Relaxed surfaces of LiPdGa (P-3m1)

Miller indices refer to the conventional cell with roughly a = 4.3 Å, c = 5.2 Å. A slab's termination, or an adsorbate's site, needn't be the most stable one. Unless it was free, the lattice is the bulk crystal's, which may come from another functional.

A (0001) slab (12 Ga, 12 Li and 12 Pd atoms), relaxed in r2SCAN:
36
Lattice="4.3212 0 0 0 7.4845 0 0 0 29.8387" pbc="T T F"
Li 0 7.483 7.07
Ga 0 2.55 8.205
Ga 2.161 6.185 8.221
Pd 2.161 1.202 8.761
Pd 0 5.039 8.885
Li 2.161 3.722 9.499
Li 0 0.028 9.718
Pd 0 2.519 10.744
Pd 2.161 6.228 10.776
Ga 2.161 1.247 11.315
Ga 0 5.002 11.392
Li 2.161 3.728 12.248
Li 0 0.019 12.321
Ga 0 2.502 13.332
Ga 2.161 6.229 13.329
Pd 2.161 1.246 13.932
Pd 0 4.984 13.967
Li 0 0.008 14.942
Li 2.161 3.734 14.897
Pd 0 2.496 15.907
Pd 2.161 6.243 15.871
Ga 2.161 1.24 16.506
Ga 0 4.998 16.51
Li 2.161 3.723 17.517
Li 0 0.014 17.59
Ga 2.161 6.225 18.447
Ga 0 2.495 18.524
Pd 2.161 1.223 19.095
Pd 0 4.999 19.062
Li 2.161 3.714 20.121
Li 0 0.02 20.34
Pd 2.161 6.188 20.953
Pd 0 2.54 21.078
Ga 2.161 1.193 21.634
Ga 0 5.042 21.617
Li 2.161 3.744 22.769

A (0001) slab (6 Ga, 6 Li and 6 Pd atoms), relaxed in r2SCAN with the first 8 atoms held:
18
Lattice="4.3212 0 0 -2.1606 3.7422 0 0 0 28.8702" pbc="T T F"
Li 0 0 11.358
Ga 0 2.495 12.326
Pd 2.161 1.247 12.993
Li 0 0 13.951
Pd 0 2.495 14.909
Ga 2.161 1.247 15.576
Li 0 0 16.544
Ga 0 2.495 17.512
Ga 0 2.495 7.232
Pd 2.161 1.247 7.921
Li 0 0 8.573
Pd 0 2.495 9.776
Ga 2.161 1.247 10.422
Pd 2.161 1.247 18.118
Li 0 0 19.138
Pd 0 2.495 20.1
Ga 2.161 1.247 20.63
Li 0 0 21.758

A (10-10) slab (16 Ga, 16 Li and 16 Pd atoms), relaxed in r2SCAN:
48
Lattice="5.1862 0 0 0 8.6423 0 0 0 29.2489" pbc="T T F"
Li 2.238 0 7.24
Li 0.2 4.321 7.159
Ga 3.495 2.237 8.386
Ga 3.495 6.405 8.386
Pd 0.908 2.107 8.547
Pd 0.908 6.536 8.547
Pd 4.199 0 9.502
Ga 1.775 4.321 9.466
Pd 4.372 4.321 9.614
Ga 1.599 0 9.757
Li 5.168 2.127 10.929
Li 2.579 2.205 10.919
Li 2.579 6.437 10.919
Li 5.168 6.515 10.929
Ga 3.558 0 12.052
Pd 1.051 4.321 12.057
Ga 3.656 4.321 12.105
Pd 0.947 0 12.213
Pd 4.205 2.135 13.377
Ga 1.607 2.181 13.383
Ga 1.607 6.462 13.383
Pd 4.205 6.507 13.377
Li 2.572 0 14.621
Li 0.029 4.321 14.557
Li 2.614 4.321 14.628
Li 5.157 0 14.692
Ga 3.579 2.141 15.866
Pd 0.981 2.186 15.872
Pd 0.981 6.456 15.872
Ga 3.579 6.502 15.866
Pd 4.239 4.321 17.036
Ga 1.531 0 17.144
Pd 4.135 0 17.192
Ga 1.628 4.321 17.197
Li 2.608 2.116 18.33
Li 0.018 2.194 18.32
Li 0.018 6.448 18.32
Li 2.608 6.526 18.33
Ga 3.588 4.321 19.492
Pd 0.814 0 19.635
Pd 0.987 4.321 19.747
Ga 3.411 0 19.783
Pd 4.278 2.214 20.701
Pd 4.278 6.428 20.701
Ga 1.691 2.084 20.863
Ga 1.691 6.558 20.863
Li 2.949 4.321 22.008
Li 4.986 0 22.09

A (01-12) slab (10 Ga, 10 Li and 10 Pd atoms), relaxed in r2SCAN:
30
Lattice="4.3212 0 0 0 9.1057 0 0 0 22.9768" pbc="T T F"
Li 2.161 6.081 6.698
Li 0 1.496 6.896
Ga 2.161 3.226 7.148
Ga 2.161 8.888 7.325
Pd 0 4.451 7.436
Pd 0 7.659 7.392
Pd 2.161 1.597 9.171
Li 0 0.082 9.332
Li 2.161 4.655 9.336
Ga 0 6.119 9.315
Ga 0 2.931 9.451
Pd 2.161 7.477 9.484
Ga 2.161 0.136 11.31
Pd 0 4.634 11.396
Li 2.161 3.076 11.488
Li 0 7.629 11.488
Pd 0 1.518 11.581
Ga 2.161 6.016 11.667
Ga 0 3.221 13.526
Pd 2.161 7.781 13.493
Li 2.161 1.497 13.641
Li 0 6.07 13.645
Ga 0 0.032 13.662
Pd 2.161 4.555 13.806
Pd 0 1.701 15.54
Pd 0 7.599 15.585
Ga 2.161 6.369 15.652
Ga 2.161 2.925 15.829
Li 0 4.656 16.081
Li 2.161 0.071 16.279

A (10-12) slab (10 Ga, 10 Li and 10 Pd atoms), relaxed in r2SCAN:
30
Lattice="4.3212 0 0 0 9.1057 0 0 0 24.0726" pbc="T T F"
Li 0 1.374 7.396
Ga 0 4.041 7.39
Li 2.161 6.042 7.439
Pd 2.161 8.718 7.398
Ga 0 7.923 8.309
Pd 2.161 3.459 8.434
Ga 2.161 1.093 9.321
Pd 0 5.589 9.288
Li 2.161 7.496 9.817
Li 0 2.869 9.916
Pd 0 0.343 10.532
Ga 2.161 4.912 10.498
Pd 2.161 2.515 11.449
Ga 0 7.073 11.424
Li 0 4.431 12.036
Li 2.161 8.984 12.036
Ga 0 1.788 12.648
Pd 2.161 6.347 12.624
Pd 0 8.518 13.541
Ga 2.161 3.949 13.574
Li 0 5.992 14.157
Li 2.161 1.366 14.255
Pd 0 3.273 14.784
Ga 2.161 7.768 14.751
Pd 2.161 5.402 15.638
Ga 0 0.939 15.764
Li 2.161 2.82 16.633
Pd 2.161 0.143 16.675
Ga 0 4.821 16.683
Li 0 7.487 16.676

A (11-20) slab (10 Ga, 10 Li and 10 Pd atoms), relaxed in r2SCAN:
30
Lattice="5.1862 0 0 0 7.4845 0 0 0 22.9223" pbc="T T F"
Li 0 0 6.983
Li 2.593 0 7.135
Ga 1.731 2.583 7.122
Ga 3.456 4.902 7.122
Pd 4.318 2.541 7.298
Pd 0.868 4.944 7.298
Pd 0.96 1.228 9.244
Pd 4.226 6.257 9.244
Ga 3.557 1.237 9.292
Ga 1.63 6.247 9.292
Li 0 3.742 9.39
Li 2.593 3.742 9.42
Li 0 0 11.461
Li 2.593 0 11.461
Ga 1.552 2.44 11.461
Pd 4.169 2.487 11.461
Pd 1.017 4.997 11.461
Ga 3.634 5.045 11.461
Li 0 3.742 13.532
Li 2.593 3.742 13.503
Ga 3.557 1.237 13.631
Ga 1.63 6.247 13.631
Pd 0.96 1.228 13.678
Pd 4.226 6.257 13.678
Pd 4.318 2.541 15.624
Pd 0.868 4.944 15.624
Li 2.593 0 15.787
Ga 1.731 2.583 15.8
Ga 3.456 4.902 15.8
Li 0 0 15.94

A (10-14) slab (36 Ga, 36 Li and 36 Pd atoms), relaxed in r2SCAN:
108
Lattice="8.6423 0 0 0 15.8419 0 0 0 25.306" pbc="T T F"
Li 8.633 0.56 7.061
Li 0.035 8.81 7.065
Ga 4.319 2.988 7.4
Ga 0.005 3.26 7.43
Pd 4.322 11.261 7.501
Pd 0.011 11.479 7.476
Li 2.277 13.229 7.929
Li 6.375 13.223 7.947
Li 2.168 5.275 7.984
Li 6.474 5.26 7.969
Ga 2.119 10.511 8.292
Ga 6.536 10.499 8.258
Pd 2.131 2.543 8.402
Pd 6.514 2.533 8.382
Ga 2.231 0.04 8.591
Ga 6.424 0.04 8.627
Pd 6.48 8.008 8.689
Pd 2.168 8.02 8.754
Ga 4.325 6.803 9.173
Ga -0.001 6.893 9.226
Pd 0.014 14.807 9.322
Li 4.329 9.532 9.478
Pd 4.319 14.796 9.507
Li 4.327 1.549 9.604
Li 8.639 1.595 9.636
Pd 4.317 4.3 9.591
Pd 0.005 4.394 9.642
Li 0.001 9.606 9.626
Ga 4.324 12.275 9.715
Ga 0 12.312 9.767
Li 6.49 6.091 10.639
Ga 2.159 3.454 10.732
Ga 6.484 3.456 10.702
Li 2.151 6.103 10.676
Li 2.14 13.979 10.714
Li 6.507 13.978 10.707
Pd 6.488 11.34 10.813
Pd 2.157 11.356 10.837
Pd 2.175 0.891 11.009
Pd 6.468 0.912 11.049
Ga 6.489 8.826 11.043
Ga 2.153 8.848 11.104
Pd 4.322 7.713 11.758
Pd 8.639 7.735 11.846
Ga 0 15.635 11.776
Ga 4.322 15.635 11.879
Li 4.34 2.52 12.073
Li 8.623 2.524 12.083
Ga 0.004 5.21 12.098
Ga 4.315 5.191 12.055
Li 4.313 10.43 12.072
Li 0.012 10.457 12.124
Pd 4.318 13.102 12.148
Pd 0.005 13.128 12.179
Pd 6.477 4.271 13.127
Pd 2.163 4.298 13.158
Li 6.47 6.942 13.182
Li 2.168 6.969 13.234
Ga 6.478 12.189 13.208
Li 2.142 14.879 13.233
Li 6.501 14.876 13.223
Ga 2.166 12.208 13.251
Ga 2.16 1.765 13.427
Ga 6.481 1.764 13.53
Pd 2.159 9.687 13.548
Pd 6.485 9.664 13.46
Ga 4.328 8.551 14.202
Pd 0.014 0.646 14.257
Pd 4.307 0.666 14.297
Ga 8.635 8.573 14.263
Pd 4.325 6.044 14.469
Pd 8.636 6.059 14.493
Li 4.342 3.421 14.592
Li 8.617 3.421 14.599
Li 4.33 11.296 14.63
Ga 4.323 13.945 14.574
Ga 8.64 13.944 14.604
Li 8.634 11.309 14.667
Ga 6.482 5.087 15.539
Ga 2.158 5.124 15.591
Li 2.155 0.008 15.702
Li 6.481 7.793 15.68
Pd 6.476 13.006 15.664
Pd 2.165 13.1 15.715
Li 6.485 15.805 15.67
Pd 2.163 2.604 15.799
Li 2.153 7.867 15.828
Pd 6.468 2.592 15.984
Ga 6.482 10.507 16.08
Ga 2.157 10.597 16.133
Pd 0.001 9.391 16.617
Pd 4.314 9.379 16.552
Ga 0.057 1.518 16.679
Ga 4.251 1.517 16.715
Pd 4.351 14.857 16.904
Pd 8.61 14.867 16.924
Ga 4.362 6.889 17.014
Ga 8.589 6.9 17.048
Li 0.008 12.139 17.337
Li 4.314 12.125 17.322
Li 0.107 4.176 17.359
Li 4.205 4.17 17.377
Pd 6.471 5.921 17.829
Pd 2.159 6.139 17.805
Ga 6.477 14.139 17.876
Ga 2.163 14.412 17.906
Li 6.491 0.997 18.245
Li 6.447 8.59 18.241

A (10-13) slab (14 Ga, 14 Li and 14 Pd atoms), relaxed in r2SCAN with the first 15 atoms held:
42
Lattice="4.3212 0 0 2.1606 12.3667 0 0 0 25.5998" pbc="T T F"
Pd 2.161 10.414 11.054
Li 2.161 7.747 11.231
Pd 2.161 5.081 11.407
Ga 2.161 2.536 11.848
Li 4.321 12.232 12.015
Ga 4.321 9.561 12.182
Pd 4.321 7.017 12.623
Li 4.321 4.35 12.8
Pd 4.321 1.683 12.976
Ga 2.161 11.506 13.418
Li 2.161 8.835 13.585
Ga 2.161 6.164 13.752
Pd 2.161 3.619 14.193
Li 2.161 0.953 14.369
Pd 4.321 10.653 14.546
Li 4.321 9.776 7.266
Ga 2.161 0.145 7.38
Li 4.321 2.181 7.785
Pd 4.321 4.87 8.184
Pd 2.161 11.807 8.323
Li 2.161 6.667 8.564
Ga 2.161 9.34 8.805
Ga 2.161 3.915 8.93
Pd 2.161 1.44 9.483
Li 4.321 11.069 9.701
Pd 4.321 8.473 9.829
Li 4.321 3.244 10.348
Ga 4.321 5.993 10.326
Ga 4.321 0.586 10.598
Ga 4.321 8.08 14.943
Li 4.321 5.468 15.237
Ga 4.321 2.71 15.29
Pd 4.321 0.245 15.747
Li 2.161 10.072 15.931
Pd 2.161 7.326 16.119
Ga 2.161 4.82 16.614
Ga 4.321 11.685 16.837
Li 2.161 2.044 17.071
Pd 4.321 9.18 17.171
Pd 4.321 3.891 17.404
Li 4.321 6.554 17.819
Ga 2.161 8.809 18.227
